Relaxed structures from a DFT study of these cases:
- the reaction O-H* + MoCl5 → O-MoCl4* + HCl at a full inhibitor layer of butanethiol (bound by BuSH + OH* → C4H9S* + H2O; 3.3 per nm²), less one molecule per cell, on amorphous HfO2 with 6.7 OH per nm²
- MoCl5 adsorbed on a full inhibitor layer of butanethiol (bound by BuSH + OH* → C4H9S* + H2O; 3.3 per nm²), less one molecule per cell, on amorphous HfO2 with 6.7 OH per nm²
- the reaction O-H* + MoCl5 → O-MoCl4* + HCl at a full inhibitor layer of butanethiol (bound by BuSH + OH* → C4H9S* + H2O; 3.3 per nm²) on amorphous HfO2 with 6.7 OH per nm²
- the reaction [C4H9S]* + MoCl5 → Cl* + [C4H9S]MoCl4 at a full inhibitor layer of butanethiol (bound by BuSH + OH* → C4H9S* + H2O; 3.3 per nm²), less one molecule per cell, on amorphous HfO2 with 6.7 OH per nm²
- the reaction MoCl5 → MoCl4* + Cl* at a full inhibitor layer of butanethiol (bound by BuSH + OH* → C4H9S* + H2O; 3.3 per nm²), less one molecule per cell, on amorphous HfO2 with 6.7 OH per nm²
- the reaction [C4H9S]* + MoCl5 → Cl* + [C4H9S]MoCl4 at a full inhibitor layer of butanethiol (bound by BuSH + OH* → C4H9S* + H2O; 3.3 per nm²) on amorphous HfO2 with 6.7 OH per nm²
- MoCl5 adsorbed on a full inhibitor layer of butanethiol (bound by BuSH + OH* → C4H9S* + H2O; 3.3 per nm²) on amorphous HfO2 with 6.7 OH per nm²
- the reaction MoCl5 → MoCl4* + Cl* at a full inhibitor layer of butanethiol (bound by BuSH + OH* → C4H9S* + H2O; 3.3 per nm²) on amorphous HfO2 with 6.7 OH per nm²

They can include metastable forms and reference structures, such as a clean host or a free molecule. Learned potentials proposed many of the starting structures, and made any amorphous part.

A molecule (C4Cl4H9MoS, net moment 1 μB), relaxed in r2SCAN+rVV10:
19
C4Cl4H9MoS
C 1.763 -1.217 1.927
C 0.53 -0.388 1.596
C -0.261 -0.981 0.437
C -1.536 -0.224 0.097
S -1.241 1.514 -0.389
H 1.488 -2.235 2.209
H 2.432 -1.281 1.066
H 2.325 -0.782 2.754
H 0.831 0.634 1.345
H -0.117 -0.312 2.477
H 0.368 -1.045 -0.455
H -0.555 -2.009 0.681
H -2.177 -0.125 0.978
H -2.099 -0.707 -0.699
Mo -0.471 1.775 -2.471
Cl -0.747 -0.468 -3.007
Cl -0.242 4.018 -1.946
Cl 1.765 1.54 -2.606
Cl -2.055 2.293 -3.994

A slab (C12Cl5H38Hf28MoO60S3, net moment 1 μB), relaxed in r2SCAN+rVV10 with the first 49 atoms held:
147
Lattice="11.0452 0 0 -0.3012 10.8186 0 0 0 30" pbc="T T F"
H 3.936 6.808 6
O 4.147 7.473 6.655
H 0.503 1.544 7.021
H 2.618 3.776 7.005
O 1.034 0.885 7.479
O 1.971 3.436 7.627
H 6.892 8.544 7.691
O 1.544 9.102 7.87
O 9.528 8.735 8.066
Hf 3.057 7.979 8.209
H 4.377 10.627 8.22
O 2.018 6.307 8.3
O 4.565 9.685 8.312
O 6.901 8.257 8.61
Hf -0.088 9.996 8.559
O 10.165 4.413 8.75
Hf 2.333 1.742 8.914
O 4.261 1.958 8.916
Hf 1.026 4.792 8.981
H 6.879 6.044 8.958
O 9.872 0.572 9.287
O 6.962 5.309 9.578
O 7.571 2.533 9.751
Hf 8.725 8.243 9.782
O 1.72 0.124 9.932
Hf 5.617 9.168 10.042
O 1.548 3.061 10.13
Hf 8.717 4.309 10.109
O 3.958 7.954 10.117
Hf 5.618 2.347 10.356
O 9.403 6.454 10.389
O 10.53 9.066 10.431
O 5.564 0.263 10.567
Hf 8.797 1.012 10.78
O 7.66 9.826 10.836
O 0.983 5.385 10.872
O 5.046 4.194 10.951
O 6.887 7.56 10.973
O 9.74 2.813 11.216
Hf 6.206 5.764 11.69
O 1.466 8.172 11.661
Hf 0.733 10.249 11.7
Hf -0.152 6.857 11.828
Hf 0.517 3.438 11.92
O 7.726 4.499 11.956
O 4.279 2.079 12.061
O 6.846 1.814 12.203
Hf 3.387 7.977 12.179
O 5.192 9.052 12.168
O 9.978 0.188 12.256
O 1.011 1.499 12.357
O 4.191 6.157 12.363
O 10.274 5.043 12.61
O 2.809 10.188 12.593
Hf 5.133 0.315 12.688
Hf 7.377 8.702 12.74
Hf 4.044 3.967 12.808
O 9.403 8.124 12.809
O 2.049 4.105 13.149
O 6.822 6.86 13.406
O 6.676 10.439 13.519
Hf 7.405 3.17 13.581
O 5.797 4.372 13.611
O 0.442 9.911 13.727
O 0.392 6.849 13.917
Hf 10.781 1.074 13.992
O -0.038 3.154 14.211
O 8.852 1.783 14.295
O 3.026 8.083 14.275
O 3.811 2.77 14.542
Hf 10.26 5.13 14.594
O 4.433 0.139 14.656
Hf 10.134 8.603 14.754
Hf 2.238 10.088 14.767
O 8.263 4.727 14.852
O 7.876 8.691 14.933
O 6.472 1.868 14.972
H 4.829 7.087 14.996
Hf 7.887 0.218 15.149
O 1.565 1.225 15.079
Hf 1.923 3.346 15.072
O 3.288 5.254 15.202
Hf 7.478 6.634 15.297
O 9.585 10.521 15.348
Hf 1.874 6.824 15.407
O 9.508 6.825 15.613
O 5.379 6.772 15.734
O 0.815 5.006 15.819
O 0.925 8.602 15.839
Hf 4.702 1.719 15.975
H 6.538 3.589 16.651
O 5.585 3.534 16.776
Hf 4.409 5.251 16.843
O 3.13 3.182 16.909
O 2.896 6.724 17.248
S 3.014 10.639 17.256
S 6.755 0.466 17.394
H 1.132 0.806 17.372
H 8.287 4.074 17.536
H 5.484 9.112 17.743
H 2.693 3.046 17.766
S 6.952 6.091 17.787
C 1.788 0.359 18.121
H 2.675 7.082 18.118
H 0.659 9.201 18.124
H 7.165 9.181 18.307
C 6.21 9.708 18.301
C 8.11 4.781 18.355
H 10.177 0.055 18.542
H 9.062 5.28 18.554
H 2.077 1.129 18.841
C 0.787 10.028 18.828
O 4.166 5.056 18.979
Cl 1.208 4.1 19.096
H 8.662 2.228 19.266
H 5.046 5.242 19.349
H 9.526 8.501 19.259
H 6.622 3.611 19.378
C 10.467 10.453 19.366
C 7.598 4.065 19.592
H 1.415 9.661 19.648
C 5.72 9.986 19.708
H 4.805 10.585 19.651
H 4.736 8.086 19.925
C 9.712 9.289 19.996
H 10.894 0.442 20.096
C 8.551 2.971 20.064
H 9.544 3.397 20.239
H 6.461 10.594 20.238
Cl 3.801 2.454 20.37
H 7.443 4.795 20.394
H 8.747 9.607 20.397
Cl 2.206 6.811 20.494
C 5.44 8.709 20.491
Mo 2.955 4.604 20.603
H 6.36 8.121 20.585
H 10.284 8.844 20.813
H 7.03 1.909 21.184
C 8.041 2.296 21.331
H 8.683 1.463 21.626
H 3.931 9.581 21.774
Cl 4.771 5.295 21.861
C 4.862 9.016 21.865
H 8.004 3.002 22.163
Cl 1.73 4.023 22.41
H 4.647 8.104 22.423
H 5.558 9.618 22.454

A slab (C12Cl5H38Hf28MoO60S3, net moment 1 μB), relaxed in r2SCAN+rVV10 with the first 49 atoms held:
147
Lattice="11.0452 0 0 -0.3012 10.8186 0 0 0 30" pbc="T T F"
H 3.936 6.808 6
O 4.147 7.473 6.655
H 0.503 1.544 7.021
H 2.618 3.776 7.005
O 1.034 0.885 7.479
O 1.971 3.436 7.627
H 6.892 8.544 7.691
O 1.544 9.102 7.87
O 9.528 8.735 8.066
Hf 3.057 7.979 8.209
H 4.377 10.627 8.22
O 2.018 6.307 8.3
O 4.565 9.685 8.312
O 6.901 8.257 8.61
Hf -0.088 9.996 8.559
O 10.165 4.413 8.75
Hf 2.333 1.742 8.914
O 4.261 1.958 8.916
Hf 1.026 4.792 8.981
H 6.879 6.044 8.958
O 9.872 0.572 9.287
O 6.962 5.309 9.578
O 7.571 2.533 9.751
Hf 8.725 8.243 9.782
O 1.72 0.124 9.932
Hf 5.617 9.168 10.042
O 1.548 3.061 10.13
Hf 8.717 4.309 10.109
O 3.958 7.954 10.117
Hf 5.618 2.347 10.356
O 9.403 6.454 10.389
O 10.53 9.066 10.431
O 5.564 0.263 10.567
Hf 8.797 1.012 10.78
O 7.66 9.826 10.836
O 0.983 5.385 10.872
O 5.046 4.194 10.951
O 6.887 7.56 10.973
O 9.74 2.813 11.216
Hf 6.206 5.764 11.69
O 1.466 8.172 11.661
Hf 0.733 10.249 11.7
Hf -0.152 6.857 11.828
Hf 0.517 3.438 11.92
O 7.726 4.499 11.956
O 4.279 2.079 12.061
O 6.846 1.814 12.203
Hf 3.387 7.977 12.179
O 5.192 9.052 12.168
O 9.974 0.191 12.258
O 1.011 1.501 12.364
O 4.182 6.153 12.367
O 10.282 5.033 12.613
O 2.807 10.187 12.594
Hf 5.137 0.317 12.683
Hf 7.379 8.71 12.738
Hf 4.03 3.959 12.807
O 9.401 8.121 12.799
O 2.043 4.115 13.183
O 6.832 6.866 13.396
O 6.664 10.445 13.535
Hf 7.391 3.183 13.589
O 5.782 4.385 13.607
O 0.431 9.903 13.715
O 0.394 6.847 13.909
Hf 10.781 1.073 13.996
O 8.846 1.792 14.282
O -0.027 3.146 14.255
O 3.032 8.067 14.262
O 4.424 0.177 14.646
O 3.806 2.788 14.562
Hf 10.274 5.126 14.598
Hf 10.131 8.607 14.744
Hf 2.234 10.094 14.742
O 8.269 4.752 14.805
O 7.888 8.695 14.918
O 6.47 1.913 15.014
H 4.834 7.24 14.982
O 1.571 1.177 15.083
Hf 1.927 3.322 15.133
Hf 7.886 0.244 15.151
Hf 7.495 6.645 15.278
O 9.577 10.526 15.344
O 3.28 5.235 15.359
Hf 1.877 6.833 15.407
O 9.517 6.829 15.611
O 5.405 6.901 15.695
O 0.915 8.607 15.823
O 0.821 5.027 15.852
Hf 4.681 1.717 16.004
O 5.483 3.623 16.798
H 6.447 3.623 16.787
O 3.004 2.886 16.935
Hf 4.494 5.432 16.886
H 8.313 3.743 17.089
H 9.809 1.756 17.151
O 3.012 7.051 17.185
S 3.142 10.407 17.204
S 6.78 0.525 17.407
H 1.168 0.241 17.493
H 3.18 7.966 17.474
H 0.093 2.861 17.555
H 9.567 4.859 17.597
H 2.645 2.744 17.826
S 6.863 6.263 17.798
H 5.685 9.11 17.79
C 10.339 2.24 17.977
C 8.778 4.195 17.975
H 1.136 8.608 18.176
C 1.622 10.694 18.19
C 6.299 9.796 18.375
H 7.295 9.36 18.477
H 10.807 1.461 18.573
H 10.115 9.935 18.613
C 9.395 3.085 18.81
C 7.766 4.997 18.763
H 2.144 0.667 18.909
O 3.781 5.204 18.875
H 3.161 5.95 18.946
C 1.137 9.433 18.891
H 8.598 2.453 19.214
H 7.008 4.342 19.196
H 10.19 7.51 19.203
C 10.761 9.587 19.429
H 8.248 5.529 19.585
H 4.722 10.595 19.581
H 9.93 3.516 19.661
H 1.824 9.163 19.702
C 5.668 10.065 19.728
Cl 4.891 2.619 19.751
Cl 1.737 3.224 19.942
H 4.776 8.115 19.898
C 10.213 8.277 19.983
H 10.731 10.365 20.2
H 6.313 10.733 20.309
H 9.196 8.397 20.365
C 5.408 8.779 20.502
H 6.349 8.238 20.65
Mo 3.676 4.302 20.77
H -0.21 7.899 20.797
Cl 2.325 6.163 21.178
Cl 5.571 5.424 21.408
H 3.776 9.546 21.702
C 4.738 9.045 21.841
H 4.555 8.117 22.385
H 5.358 9.691 22.468
Cl 3.45 3.334 22.783

A slab (C12Cl5H38Hf28MoO60S3, net moment 1 μB), relaxed in r2SCAN+rVV10 with the first 49 atoms held:
147
Lattice="11.0452 0 0 -0.3012 10.8186 0 0 0 30" pbc="T T F"
H 3.936 6.808 6
O 4.147 7.473 6.655
H 0.503 1.544 7.021
H 2.618 3.776 7.005
O 1.034 0.885 7.479
O 1.971 3.436 7.627
H 6.892 8.544 7.691
O 1.544 9.102 7.87
O 9.528 8.735 8.066
Hf 3.057 7.979 8.209
H 4.377 10.627 8.22
O 2.018 6.307 8.3
O 4.565 9.685 8.312
O 6.901 8.257 8.61
Hf -0.088 9.996 8.559
O 10.165 4.413 8.75
Hf 2.333 1.742 8.914
O 4.261 1.958 8.916
Hf 1.026 4.792 8.981
H 6.879 6.044 8.958
O 9.872 0.572 9.287
O 6.962 5.309 9.578
O 7.571 2.533 9.751
Hf 8.725 8.243 9.782
O 1.72 0.124 9.932
Hf 5.617 9.168 10.042
O 1.548 3.061 10.13
Hf 8.717 4.309 10.109
O 3.958 7.954 10.117
Hf 5.618 2.347 10.356
O 9.403 6.454 10.389
O 10.53 9.066 10.431
O 5.564 0.263 10.567
Hf 8.797 1.012 10.78
O 7.66 9.826 10.836
O 0.983 5.385 10.872
O 5.046 4.194 10.951
O 6.887 7.56 10.973
O 9.74 2.813 11.216
Hf 6.206 5.764 11.69
O 1.466 8.172 11.661
Hf 0.733 10.249 11.7
Hf -0.152 6.857 11.828
Hf 0.517 3.438 11.92
O 7.726 4.499 11.956
O 4.279 2.079 12.061
O 6.846 1.814 12.203
Hf 3.387 7.977 12.179
O 5.192 9.052 12.168
O 9.976 0.187 12.257
O 1.011 1.498 12.357
O 4.191 6.156 12.363
O 10.273 5.043 12.609
O 2.808 10.188 12.594
Hf 5.134 0.315 12.687
Hf 7.378 8.702 12.74
Hf 4.044 3.968 12.809
O 9.403 8.123 12.81
O 2.049 4.104 13.149
O 6.822 6.86 13.406
O 6.676 10.439 13.519
Hf 7.405 3.17 13.581
O 5.797 4.372 13.612
O 0.442 9.911 13.728
O 0.392 6.848 13.916
Hf 10.781 1.074 13.992
O -0.038 3.154 14.21
O 8.851 1.783 14.296
O 3.026 8.083 14.275
O 3.811 2.77 14.541
Hf 10.261 5.13 14.594
O 4.434 0.138 14.656
Hf 10.134 8.604 14.754
Hf 2.239 10.087 14.766
O 8.263 4.727 14.852
O 7.875 8.691 14.933
O 6.473 1.868 14.972
H 4.829 7.085 14.995
Hf 7.887 0.219 15.149
O 1.565 1.226 15.079
Hf 1.923 3.345 15.072
O 3.288 5.254 15.201
Hf 7.477 6.633 15.296
O 9.584 10.521 15.349
Hf 1.873 6.823 15.406
O 9.508 6.826 15.613
O 5.379 6.771 15.734
O 0.815 5.005 15.819
O 0.925 8.601 15.84
Hf 4.701 1.718 15.976
H 6.539 3.587 16.655
O 5.585 3.531 16.778
Hf 4.409 5.249 16.843
O 3.132 3.183 16.908
O 2.894 6.721 17.248
S 3.012 10.635 17.254
S 6.756 0.464 17.397
H 1.108 0.754 17.351
H 8.3 4.083 17.531
H 5.488 9.103 17.716
H 2.695 3.047 17.765
S 6.951 6.09 17.785
C 1.774 0.337 18.109
H 2.673 7.079 18.118
H 0.711 9.153 18.16
H 7.161 9.173 18.303
C 6.204 9.697 18.288
C 8.11 4.781 18.355
H 9.862 10.754 18.479
H 9.057 5.283 18.568
H 2.043 1.128 18.813
C 0.798 10.005 18.839
O 4.163 5.063 18.979
Cl 1.196 4.077 19.085
H 8.709 2.242 19.259
H 6.627 3.579 19.348
H 9.596 8.408 19.321
C 10.453 10.401 19.333
H 5.04 5.249 19.355
C 7.591 4.049 19.58
H 4.79 10.58 19.624
H 1.42 9.687 19.683
C 5.692 9.963 19.69
H 4.673 8.078 19.849
H 10.835 0.432 20.022
C 9.732 9.245 20.014
C 8.558 2.972 20.062
H 6.434 10.547 20.245
Cl 3.791 2.441 20.327
H 9.536 3.422 20.267
H 7.41 4.772 20.383
C 5.368 8.68 20.447
H 8.745 9.544 20.374
Cl 2.178 6.783 20.5
Mo 2.944 4.587 20.591
H 6.274 8.076 20.563
H 10.301 8.873 20.869
H 7.042 1.847 21.126
C 8.034 2.269 21.307
H 8.697 1.459 21.618
H 3.835 9.565 21.692
C 4.75 8.979 21.805
Cl 4.749 5.255 21.875
H 7.946 2.967 22.143
H 4.496 8.064 22.341
Cl 1.717 3.984 22.393
H 5.438 9.556 22.428

A slab (C12H38Hf28O60S3), relaxed in r2SCAN+rVV10 with the first 49 atoms held:
141
Lattice="11.0452 0 0 -0.3012 10.8186 0 0 0 30" pbc="T T F"
H 3.936 6.808 6
O 4.147 7.473 6.655
H 0.503 1.544 7.021
H 2.618 3.776 7.005
O 1.034 0.885 7.479
O 1.971 3.436 7.627
H 6.892 8.544 7.691
O 1.544 9.102 7.87
O 9.528 8.735 8.066
Hf 3.057 7.979 8.209
H 4.377 10.627 8.22
O 2.018 6.307 8.3
O 4.565 9.685 8.312
O 6.901 8.257 8.61
Hf -0.088 9.996 8.559
O 10.165 4.413 8.75
Hf 2.333 1.742 8.914
O 4.261 1.958 8.916
Hf 1.026 4.792 8.981
H 6.879 6.044 8.958
O 9.872 0.572 9.287
O 6.962 5.309 9.578
O 7.571 2.533 9.751
Hf 8.725 8.243 9.782
O 1.72 0.124 9.932
Hf 5.617 9.168 10.042
O 1.548 3.061 10.13
Hf 8.717 4.309 10.109
O 3.958 7.954 10.117
Hf 5.618 2.347 10.356
O 9.403 6.454 10.389
O 10.53 9.066 10.431
O 5.564 0.263 10.567
Hf 8.797 1.012 10.78
O 7.66 9.826 10.836
O 0.983 5.385 10.872
O 5.046 4.194 10.951
O 6.887 7.56 10.973
O 9.74 2.813 11.216
Hf 6.206 5.764 11.69
O 1.466 8.172 11.661
Hf 0.733 10.249 11.7
Hf -0.152 6.857 11.828
Hf 0.517 3.438 11.92
O 7.726 4.499 11.956
O 4.279 2.079 12.061
O 6.846 1.814 12.203
Hf 3.387 7.977 12.179
O 5.192 9.052 12.168
O 9.97 0.189 12.259
O 1.007 1.501 12.359
O 4.178 6.151 12.356
O 10.28 5.033 12.613
O 2.803 10.187 12.589
Hf 5.128 0.315 12.683
Hf 7.376 8.714 12.734
Hf 4.026 3.962 12.803
O 9.397 8.117 12.796
O 2.04 4.129 13.181
O 6.821 6.87 13.397
O 6.661 10.447 13.535
Hf 7.383 3.183 13.595
O 5.778 4.391 13.613
O 0.428 9.899 13.711
O 0.394 6.847 13.908
Hf 10.78 1.073 13.993
O 8.842 1.793 14.28
O -0.026 3.143 14.263
O 3.04 8.069 14.264
O 3.795 2.764 14.528
O 4.422 0.15 14.647
Hf 10.277 5.126 14.597
Hf 10.134 8.607 14.739
Hf 2.226 10.086 14.746
O 8.274 4.74 14.832
O 7.897 8.706 14.911
O 6.464 1.918 15.033
Hf 7.882 0.249 15.149
O 1.577 1.167 15.058
Hf 1.938 3.321 15.139
H 4.877 7.501 15.156
Hf 7.496 6.663 15.272
O 3.299 5.215 15.393
Hf 1.892 6.824 15.409
O 9.58 10.533 15.351
O 9.517 6.833 15.609
O 5.46 7.069 15.806
O 0.916 8.599 15.819
O 0.823 5.026 15.854
Hf 4.636 1.708 15.995
H 6.354 3.588 16.67
O 5.399 3.593 16.806
O 2.893 2.712 16.935
Hf 4.516 5.499 16.909
O 3.014 7.099 17.163
S 3.074 10.448 17.244
S 6.756 0.498 17.409
H 1.198 0.603 17.417
H 8.174 3.958 17.462
H 3.121 8.016 17.472
H 3.032 3.311 17.697
S 7.023 6.073 17.761
H 5.577 9.129 17.845
C 1.857 0.132 18.148
H 0.731 8.972 18.128
C 8.106 4.687 18.277
H 7.29 9.241 18.278
C 6.324 9.747 18.346
H 9.103 5.12 18.397
H 9.937 10.605 18.536
O 3.622 4.812 18.554
C 0.857 9.793 18.84
H 2.159 0.899 18.864
H 2.979 5.341 19.031
H 8.605 2.144 19.233
H 4.712 7.528 19.209
H 9.596 8.254 19.31
H 6.627 3.628 19.416
C 10.531 10.211 19.369
C 7.635 4.032 19.563
H 1.475 9.417 19.664
C 5.959 10.019 19.796
H 5.021 10.587 19.825
C 8.578 2.918 20.008
C 9.788 9.057 20.029
H 10.947 0.218 20.082
H 9.597 3.312 20.095
C 4.613 7.894 20.232
H 6.73 10.661 20.232
H 7.557 4.795 20.346
H 3.687 8.472 20.288
H 8.825 9.378 20.433
H 6.728 8.145 20.536
C 5.814 8.743 20.625
H 4.515 7.018 20.876
H 10.368 8.633 20.852
H 7.122 1.932 21.273
C 8.148 2.304 21.334
H 8.792 1.468 21.616
H 5.729 9.025 21.68
H 8.184 3.041 22.14

A slab (C12Cl5H38Hf28MoO60S3, net moment 1 μB), relaxed in r2SCAN+rVV10 with the first 49 atoms held:
147
Lattice="11.0452 0 0 -0.3012 10.8186 0 0 0 30" pbc="T T F"
H 3.936 6.808 6
O 4.147 7.473 6.655
H 0.503 1.544 7.021
H 2.618 3.776 7.005
O 1.034 0.885 7.479
O 1.971 3.436 7.627
H 6.892 8.544 7.691
O 1.544 9.102 7.87
O 9.528 8.735 8.066
Hf 3.057 7.979 8.209
H 4.377 10.627 8.22
O 2.018 6.307 8.3
O 4.565 9.685 8.312
O 6.901 8.257 8.61
Hf -0.088 9.996 8.559
O 10.165 4.413 8.75
Hf 2.333 1.742 8.914
O 4.261 1.958 8.916
Hf 1.026 4.792 8.981
H 6.879 6.044 8.958
O 9.872 0.572 9.287
O 6.962 5.309 9.578
O 7.571 2.533 9.751
Hf 8.725 8.243 9.782
O 1.72 0.124 9.932
Hf 5.617 9.168 10.042
O 1.548 3.061 10.13
Hf 8.717 4.309 10.109
O 3.958 7.954 10.117
Hf 5.618 2.347 10.356
O 9.403 6.454 10.389
O 10.53 9.066 10.431
O 5.564 0.263 10.567
Hf 8.797 1.012 10.78
O 7.66 9.826 10.836
O 0.983 5.385 10.872
O 5.046 4.194 10.951
O 6.887 7.56 10.973
O 9.74 2.813 11.216
Hf 6.206 5.764 11.69
O 1.466 8.172 11.661
Hf 0.733 10.249 11.7
Hf -0.152 6.857 11.828
Hf 0.517 3.438 11.92
O 7.726 4.499 11.956
O 4.279 2.079 12.061
O 6.846 1.814 12.203
Hf 3.387 7.977 12.179
O 5.192 9.052 12.168
O 9.966 0.184 12.258
O 1.003 1.5 12.353
O 4.166 6.147 12.356
O 10.284 5.03 12.608
O 2.801 10.183 12.595
Hf 5.131 0.317 12.684
Hf 7.369 8.714 12.742
Hf 4.025 3.963 12.794
O 9.391 8.108 12.8
O 2.043 4.149 13.197
O 6.785 6.881 13.401
Hf 7.369 3.184 13.609
O 5.774 4.402 13.6
O 6.652 10.449 13.555
O 0.418 9.888 13.707
O 0.405 6.836 13.906
Hf 10.764 1.062 13.983
O -0.03 3.133 14.249
O 8.829 1.784 14.286
O 3.056 8.062 14.269
O 3.808 2.809 14.549
O 4.407 0.177 14.647
Hf 10.289 5.118 14.591
Hf 10.128 8.604 14.741
Hf 2.22 10.087 14.745
O 8.29 4.741 14.789
O 7.893 8.695 14.916
O 1.568 1.151 15.025
O 6.447 1.942 15.05
Hf 1.928 3.288 15.13
Hf 7.877 0.251 15.169
H 4.876 7.464 15.213
Hf 7.505 6.639 15.261
Hf 1.898 6.828 15.395
O 9.57 10.529 15.352
O 3.329 5.241 15.552
O 9.522 6.82 15.593
O 0.913 8.591 15.812
O 0.834 5.005 15.867
O 5.459 7.035 15.866
Hf 4.63 1.713 16.012
O 2.797 2.558 16.894
O 5.21 3.64 17.012
Hf 4.492 5.623 17.073
O 2.936 7.126 17.19
S 3.097 10.417 17.233
H 6.112 3.564 17.345
S 6.763 0.618 17.418
H 8.093 3.775 17.359
H 1.222 0.557 17.511
H 2.983 8.005 17.603
H 2.903 3.145 17.66
S 7.155 5.989 17.713
H 9.293 4.966 17.858
C 8.285 4.591 18.067
H 2.026 5.121 18.088
C 1.914 0.076 18.205
H 0.738 8.933 18.183
O 2.849 4.701 18.39
H 7.113 9.347 18.429
H 5.366 9.633 18.514
C 6.346 10.092 18.654
H 10.035 10.596 18.831
H 2.243 0.83 18.924
C 0.953 9.722 18.909
H 8.883 2.127 19.145
C 8.176 4.123 19.507
H 10.152 3.275 19.555
H 9.721 8.216 19.562
C 10.698 10.153 19.586
H 7.145 3.811 19.715
Cl 4.594 6.488 19.661
H 1.634 9.298 19.656
C 9.127 2.971 19.801
Cl 1.092 6.138 20.111
C 6.514 10.646 20.061
H 7.864 0.098 20.211
H 6.239 0.754 20.156
Cl 4.553 3.12 20.172
H 8.385 4.965 20.175
H 0.169 0.131 20.309
C 9.991 8.997 20.28
H 4.046 9.405 20.296
Mo 2.955 4.775 20.409
H 9.076 9.322 20.779
H 6.422 8.655 20.89
Cl 1.509 3.093 20.959
H 10.635 8.54 21.034
C 6.043 9.655 21.127
C 9.06 2.54 21.259
C 4.524 9.626 21.254
H 9.705 1.681 21.454
H 8.039 2.263 21.535
H 4.149 10.595 21.594
H 9.377 3.35 21.918
H 4.195 8.865 21.964
H 6.483 9.931 22.09
Cl 3.493 5.521 22.452

A slab (C12Cl5H38Hf28MoO60S3, net moment 1 μB), relaxed in r2SCAN+rVV10 with the first 49 atoms held:
147
Lattice="11.0452 0 0 -0.3012 10.8186 0 0 0 30" pbc="T T F"
H 3.936 6.808 6
O 4.147 7.473 6.655
H 0.503 1.544 7.021
H 2.618 3.776 7.005
O 1.034 0.885 7.479
O 1.971 3.436 7.627
H 6.892 8.544 7.691
O 1.544 9.102 7.87
O 9.528 8.735 8.066
Hf 3.057 7.979 8.209
H 4.377 10.627 8.22
O 2.018 6.307 8.3
O 4.565 9.685 8.312
O 6.901 8.257 8.61
Hf -0.088 9.996 8.559
O 10.165 4.413 8.75
Hf 2.333 1.742 8.914
O 4.261 1.958 8.916
Hf 1.026 4.792 8.981
H 6.879 6.044 8.958
O 9.872 0.572 9.287
O 6.962 5.309 9.578
O 7.571 2.533 9.751
Hf 8.725 8.243 9.782
O 1.72 0.124 9.932
Hf 5.617 9.168 10.042
O 1.548 3.061 10.13
Hf 8.717 4.309 10.109
O 3.958 7.954 10.117
Hf 5.618 2.347 10.356
O 9.403 6.454 10.389
O 10.53 9.066 10.431
O 5.564 0.263 10.567
Hf 8.797 1.012 10.78
O 7.66 9.826 10.836
O 0.983 5.385 10.872
O 5.046 4.194 10.951
O 6.887 7.56 10.973
O 9.74 2.813 11.216
Hf 6.206 5.764 11.69
O 1.466 8.172 11.661
Hf 0.733 10.249 11.7
Hf -0.152 6.857 11.828
Hf 0.517 3.438 11.92
O 7.726 4.499 11.956
O 4.279 2.079 12.061
O 6.846 1.814 12.203
Hf 3.387 7.977 12.179
O 5.192 9.052 12.168
O 9.967 0.184 12.257
O 1.003 1.501 12.353
O 4.167 6.148 12.357
O 10.282 5.03 12.606
O 2.801 10.183 12.594
Hf 5.131 0.316 12.683
Hf 7.368 8.713 12.744
Hf 4.025 3.962 12.796
O 9.39 8.109 12.799
O 2.044 4.15 13.199
O 6.784 6.879 13.403
Hf 7.37 3.186 13.608
O 5.773 4.402 13.602
O 6.653 10.449 13.557
O 0.418 9.889 13.707
O 0.403 6.836 13.904
Hf 10.764 1.063 13.984
O -0.029 3.133 14.249
O 8.83 1.789 14.286
O 3.056 8.063 14.269
O 3.805 2.805 14.55
O 4.411 0.176 14.644
Hf 10.289 5.118 14.588
Hf 10.125 8.605 14.741
Hf 2.221 10.087 14.743
O 8.29 4.742 14.788
O 7.892 8.693 14.916
O 1.566 1.151 15.027
O 6.452 1.944 15.055
Hf 1.928 3.29 15.133
Hf 7.872 0.26 15.171
H 4.881 7.477 15.226
Hf 7.505 6.638 15.265
O 9.566 10.53 15.349
Hf 1.895 6.828 15.393
O 3.333 5.243 15.552
O 9.522 6.82 15.592
O 0.911 8.589 15.81
O 0.835 5.007 15.86
O 5.463 7.044 15.88
Hf 4.631 1.71 16.012
O 2.802 2.564 16.901
O 5.219 3.64 16.982
Hf 4.497 5.617 17.069
O 2.922 7.109 17.193
S 3.101 10.409 17.218
H 6.135 3.585 17.282
S 6.759 0.583 17.433
H 1.207 0.51 17.493
H 8.05 3.708 17.461
H 2.971 7.978 17.625
H 2.906 3.147 17.67
H 9.306 4.922 17.684
S 7.169 5.968 17.716
H 5.72 9.174 17.951
C 8.33 4.589 18.052
C 1.913 0.053 18.189
H 2.089 5.15 18.168
H 0.801 8.884 18.189
O 2.916 4.706 18.427
C 6.327 9.901 18.492
H 7.34 9.502 18.598
H 10.037 10.491 18.789
H 2.226 0.821 18.899
C 0.983 9.689 18.907
H 8.998 2.213 19.268
H 10.346 3.332 19.453
C 8.402 4.263 19.533
H 9.817 8.101 19.54
Cl 4.582 6.621 19.644
C 10.703 10.081 19.56
H 1.672 9.298 19.665
H 4.705 10.605 19.704
C 9.339 3.097 19.821
C 5.717 10.209 19.848
H 7.398 4.026 19.901
Cl 4.801 3.266 20.123
H 8.732 5.153 20.079
H 6.888 1.322 20.223
Cl 1.137 6.035 20.212
H 0.131 0.074 20.278
C 10.03 8.904 20.253
Mo 3.097 4.793 20.445
H 5.604 9.252 20.371
C 6.826 0.346 20.715
H 9.087 9.194 20.721
H 7.556 10.803 20.8
Cl 1.79 3.001 20.997
H 10.674 8.488 21.032
C 9.397 2.789 21.311
H 10.009 1.909 21.518
H 8.395 2.6 21.703
H 9.823 3.629 21.864
H 5.191 0.884 22.03
C 6.212 0.5 22.1
Cl 3.637 5.565 22.476
H 5.87 10.357 22.617
H 6.786 1.188 22.723
